Relaxed point defects in InAlS2 (P63mc)

Each is one defect in a periodic cell, named by the atoms that it adds and removes. Nearby atoms may have rearranged, and its site needn't be the most stable one. Unless it was free, the lattice is the bulk crystal's, which may come from another functional.

Cd in place of one In atom (Al14CdIn13S28, charge +1), relaxed in r2SCAN+rVV10:
56
Lattice="7.41 6.4173 0 -1.8525 9.6259 0 0 0 16.0255" pbc="T T T"
Al 0.024 2.143 1.025
S 0.036 4.325 1.669
S 3.758 4.283 1.663
S 1.888 7.493 1.714
S 5.551 7.47 1.672
S 0.058 10.677 1.676
S 3.724 10.713 1.673
S 5.578 13.894 1.66
Al 1.922 5.336 2.63
Al 5.612 5.339 2.638
Al -0.003 8.532 2.627
Al 3.733 8.598 2.642
Al 1.874 11.8 2.636
Al 5.563 11.757 2.626
In 1.909 5.329 5.286
In 5.567 5.35 5.308
In -0.001 8.54 5.283
In 3.751 8.586 5.301
In 1.882 11.75 5.305
In 5.6 11.785 5.29
S 1.886 7.491 6.523
Cd 0.023 2.158 6.581
S 3.721 4.241 6.596
S 3.781 10.717 6.584
S 5.562 13.932 6.59
S 0.042 4.561 6.717
S 5.352 7.355 6.735
S 0.244 10.545 6.708
S -0.034 2.135 9.776
S 1.817 5.346 9.757
S 5.524 5.347 9.757
S -0.037 8.555 9.758
S 3.673 8.554 9.753
S 1.817 11.761 9.76
S 5.527 11.759 9.754
Al -0.03 4.291 10.692
Al 3.674 4.277 10.69
Al 1.822 7.487 10.688
Al 5.512 7.478 10.69
Al -0.02 10.685 10.693
Al 3.676 10.693 10.69
Al 5.523 13.899 10.69
In 3.672 4.266 13.358
In -0.018 4.361 13.379
In 5.462 7.45 13.381
In 1.828 7.486 13.37
In 0.04 10.651 13.38
In 3.686 10.696 13.359
In 5.526 13.91 13.359
S -0.022 2.14 14.729
S 5.526 5.334 14.662
S 1.84 5.35 14.675
S -0.032 8.541 14.672
S 3.667 8.567 14.673
S 1.831 11.765 14.666
S 5.523 11.766 14.665

Cd in place of one In atom (Al14CdIn13S28, charge -1), relaxed in r2SCAN+rVV10:
56
Lattice="7.41 6.4173 0 -1.8525 9.6259 0 0 0 16.0255" pbc="T T T"
S 0.02 4.284 1.724
S 5.574 7.48 1.722
S 0.031 10.691 1.72
S 3.721 4.271 1.783
S 1.875 7.487 1.784
S 3.735 10.693 1.788
S 5.578 13.914 1.786
Al 1.846 5.334 2.726
Al 5.566 5.373 2.725
Al 3.748 8.536 2.727
Al 0.022 8.585 2.726
Al 1.852 11.744 2.725
Al 5.603 11.759 2.722
Al 0.02 2.134 2.781
Cd 0.017 2.135 5.368
In 1.824 5.322 5.403
In 5.569 5.388 5.398
In 3.76 8.529 5.404
In 0.022 8.605 5.403
In 1.836 11.738 5.399
In 5.615 11.745 5.395
S 0.013 4.315 6.736
S 3.717 4.271 6.656
S 1.871 7.484 6.661
S 5.543 7.462 6.734
S 0.055 10.68 6.738
S 3.736 10.696 6.655
S 5.576 13.91 6.652
S -0.018 2.139 9.705
S 5.538 5.343 9.708
S 1.839 5.351 9.705
S -0.023 8.55 9.706
S 3.679 8.561 9.706
S 1.838 11.77 9.707
S 5.532 11.767 9.707
Al -0.015 4.282 10.63
Al 3.69 4.28 10.648
Al 1.835 7.489 10.645
Al 5.538 7.489 10.631
Al -0.013 10.695 10.63
Al 3.687 10.698 10.65
Al 5.539 13.903 10.649
In -0.016 4.284 13.306
In 3.691 4.282 13.32
In 1.838 7.49 13.317
In 5.54 7.49 13.305
In -0.014 10.698 13.306
In 3.691 10.7 13.321
In 5.541 13.908 13.321
S -0.019 2.142 14.592
S 1.833 5.349 14.606
S 5.539 5.354 14.609
S -0.016 8.561 14.606
S 3.689 8.558 14.607
S 1.833 11.766 14.606
S 5.543 11.767 14.608

Cd in place of one In atom (Al14CdIn13S28, atomic moments summing to 0.5 μB), loosely relaxed in r2SCAN+rVV10:
56
Lattice="7.41 6.4173 0 -1.8525 9.6259 0 0 0 16.0255" pbc="T T T"
S 3.733 4.276 1.714
S 1.881 7.488 1.709
S 3.727 10.7 1.713
S 5.576 13.904 1.713
S 0.03 4.287 1.8
S 5.571 7.49 1.798
S 0.026 10.685 1.801
Al 0.02 2.139 2.661
Al 5.574 5.316 2.702
Al 1.913 5.37 2.701
Al 0.021 8.507 2.699
Al 3.691 8.581 2.704
Al 1.901 11.779 2.7
Al 5.549 11.785 2.697
In 5.567 5.324 5.369
In 1.916 5.371 5.366
In 0.026 8.506 5.367
In 3.694 8.573 5.372
In 1.901 11.768 5.367
In 5.562 11.789 5.364
Cd 0.021 2.138 5.464
S 0.034 4.356 6.601
S 5.513 7.454 6.616
S 0.085 10.645 6.604
S 3.723 4.261 6.674
S 1.877 7.486 6.683
S 3.746 10.7 6.672
S 5.571 13.917 6.672
S -0.025 2.139 9.711
S 1.827 5.348 9.724
S 5.535 5.348 9.729
S -0.023 8.56 9.725
S 3.682 8.557 9.722
S 1.83 11.764 9.728
S 5.537 11.764 9.726
Al -0.019 4.274 10.666
Al 3.683 4.28 10.669
Al 1.833 7.488 10.667
Al 5.538 7.49 10.665
Al -0.024 10.7 10.667
Al 3.687 10.695 10.669
Al 5.54 13.905 10.669
In -0.021 4.276 13.343
In 3.688 4.279 13.344
In 1.832 7.489 13.343
In 5.547 7.489 13.341
In -0.022 10.7 13.343
In 3.682 10.7 13.345
In 5.537 13.908 13.345
S -0.019 2.141 14.644
S 1.83 5.345 14.633
S 5.536 5.351 14.636
S -0.023 8.561 14.635
S 3.688 8.555 14.631
S 1.826 11.766 14.638
S 5.536 11.766 14.635
